Relaxed structures: R-3m TlErS2(0001) on R-3m RbErS2(0001)

2 cells of TlErS2(0001) on 2 of RbErS2(0001), with [11-20] along [11-20]; the film is strained by +1.4% and +1.4% in the plane and −0.9% along its normal. The learned potential PET-MAD placed the film on the substrate, for up to three pairs of terminations. DFT then relaxed up to 6 Å on each side of the interface, with the rest of the substrate held and the rest of the film rigid, and the same atoms of each slab alone.

The interface (12 Er, 6 Rb, 24 S and 6 Tl atoms), relaxed in r2SCAN+rVV10:
48
Lattice="-1.9996 3.4635 0 -5.9989 -3.4635 0 0 0 60.48" pbc="T T F"
Rb -4.022 -0.013 7.929
S -6 -1.152 10.013
S -2.006 -1.156 9.992
Er -4.021 -2.319 11.506
Er -1.99 1.16 11.471
S -3.99 0.008 12.991
S -0.015 -0.006 12.991
Rb -5.999 -1.154 15.31
Rb -2 -1.154 15.31
S -3.999 -2.309 17.653
S -2 1.155 17.653
Er -3.999 0 19.114
Er 0 0 19.114
S -5.999 -1.154 20.575
S -2 -1.154 20.575
Rb -3.999 -2.309 22.918
Rb -2 1.155 22.918
S -3.992 -0.002 25.278
S -2.002 3.456 25.273
Er -5.998 -1.161 26.741
Er -3.994 2.305 26.739
S -6.006 1.143 28.192
S -1.985 1.155 28.209
Tl -7.993 -0.008 30.494
Rb -3.992 -0.008 30.504
S -6.001 -1.172 32.797
S -3.98 2.304 32.815
Er -5.993 1.142 34.265
Er -1.988 1.145 34.263
S -7.985 -0.008 35.723
S -3.995 -0.014 35.719
Tl -5.99 -1.166 37.961
Tl -3.99 2.297 37.961
S -5.994 1.139 40.212
S -1.995 1.139 40.212
Er -3.994 -0.013 41.665
Er -1.994 3.45 41.665
S -5.994 -1.169 43.122
S -3.994 2.295 43.122
Tl -5.99 1.143 45.362
Tl -1.991 1.143 45.362
S -3.961 0.012 47.619
S -2.033 3.434 47.596
Er -5.98 -1.154 49.06
Er -4.012 2.29 49.15
S -6.031 1.128 50.56
S -1.95 1.173 50.63
Tl -7.888 0.057 52.486

The strained slab of R-3m TlErS2(0001) alone (6 Er, 12 S and 6 Tl atoms), relaxed in r2SCAN+rVV10:
24
Lattice="-1.9996 3.4635 0 -5.9989 -3.4635 0 0 0 35.84" pbc="T T F"
Tl -2.087 3.382 7.188
S -6.029 -1.203 9.02
S -3.962 2.299 9.086
Er -5.974 1.137 10.476
Er -2.003 1.121 10.537
S -4.02 -0.044 11.95
S -7.959 -0.009 11.974
Tl -5.988 -1.181 14.208
Tl -3.988 2.283 14.208
S -5.992 1.125 16.459
S -1.993 1.125 16.459
Er -3.992 -0.028 17.913
Er -1.992 3.436 17.913
S -5.992 -1.183 19.369
S -3.992 2.281 19.369
Tl -5.988 1.128 21.609
Tl -1.989 1.128 21.609
S -2.031 3.42 23.843
S -3.959 -0.003 23.866
Er -5.978 -1.168 25.307
Er -4.01 2.276 25.397
S -6.029 1.113 26.807
S -1.948 1.159 26.877
Tl -7.886 0.043 28.733
